Relaxed crystal structures

LaGaTe2 (Pmc21), relaxed in r2SCAN:
{"group": "Pmc2_1", "cell": {"a": 4.448, "b": 12.606, "c": 9.079}, "sites": [["La", "2b", 0.5, 0.1015, 0.26], ["La", "2a", 0, 0.452, 0.5968], ["Ga", "2a", 0, 0.187, 0.9098], ["Ga", "2b", 0.5, 0.2332, 0.8157], ["Te", "2a", 0, -0.0154, 0.0184], ["Te", "2a", 0, 0.2801, 0.18], ["Te", "2b", 0.5, 0.4489, 0.8675], ["Te", "2b", 0.5, 0.2739, 0.5279]]}

Sc2GaTe (Cmcm), relaxed in PBEsol:
{"group": "Cmcm", "cell": {"a": 4.051, "b": 21.944, "c": 3.908}, "sites": [["Sc", "4c", 0, 0.0611, 0.25], ["Sc", "4c", 0, 0.3364, 0.25], ["Ga", "4c", 0, 0.4613, 0.25], ["Te", "4c", 0, 0.1939, 0.25]]}

Ga2Te3 (Cc), relaxed in r2SCAN:
{"group": "Cc", "cell": {"a": 7.294, "b": 12.793, "c": 7.261, "beta": 108.7}, "sites": [["Ga", "4a", 0, 0.0862, 0], ["Ga", "4a", 0.0292, 0.2493, 0.5035], ["Te", "4a", 0.1302, 0.4153, 0.3608], ["Te", "4a", 0.1406, 0.2607, 0.8908], ["Te", "4a", 0.1653, 0.0772, 0.386]]}
